Relaxed surfaces of SrZrO3 (Pm-3m)

Miller indices refer to the conventional cell with roughly a = 4.2 Å. A slab's termination, or an adsorbate's site, needn't be the most stable one. Unless it was free, the lattice is the bulk crystal's, which may come from another functional.

A (210) slab (36 O, 12 Sr and 12 Zr atoms), relaxed in r2SCAN+rVV10 with the first 24 atoms held:
60
Lattice="8.2765 0 0 0 9.2534 0 0 0 26.5041" pbc="T T F"
Sr 0 1.851 11.401
Sr 4.138 1.851 11.401
O 2.069 6.477 11.401
O 6.207 6.477 11.401
O 2.069 0 12.327
O 6.207 0 12.327
O 0 4.627 12.327
Zr 2.069 4.627 12.327
O 4.138 4.627 12.327
Zr 6.207 4.627 12.327
O 2.069 2.776 13.252
O 6.207 2.776 13.252
Sr 0 7.403 13.252
Sr 4.138 7.403 13.252
O 0 0.925 14.177
Zr 2.069 0.925 14.177
O 4.138 0.925 14.177
Zr 6.207 0.925 14.177
O 2.069 5.552 14.177
O 6.207 5.552 14.177
Sr 0 3.701 15.103
Sr 4.138 3.701 15.103
O 2.069 8.328 15.103
O 6.207 8.328 15.103
O 8.107 2.452 8.03
Sr 0.021 9.069 8.108
O 1.731 4.734 8.155
O 4.178 3.045 8.435
Zr 2.061 2.927 8.634
Zr 6.215 2.706 8.719
O 6.584 7.382 8.671
O 1.761 7.477 8.697
Sr 3.631 5.917 9.176
O 1.813 1.006 9.488
O 6.175 1.034 9.641
Sr 0.053 5.815 9.632
O 6.5 3.77 10.307
Zr 6.15 8.245 10.432
Zr 2.059 8.424 10.432
O 2.047 3.471 10.542
O 4.104 8.3 10.517
O 8.24 8.47 10.652
O 4.102 6.335 15.852
O 6.186 2.082 15.962
O 8.242 6.505 15.987
Zr 6.197 6.381 16.072
Zr 2.012 6.561 16.072
O 2.361 1.782 16.197
O 2.037 4.518 16.863
Sr 4.191 8.99 16.872
O 5.951 4.546 17.016
Sr 7.769 8.888 17.328
Zr 2.077 2.846 17.785
O 5.899 7.328 17.807
O 2.446 7.423 17.833
Zr 6.199 2.625 17.87
O 0.04 2.507 18.069
O 5.869 0.818 18.35
Sr 4.159 5.737 18.397
O 3.968 3.1 18.474
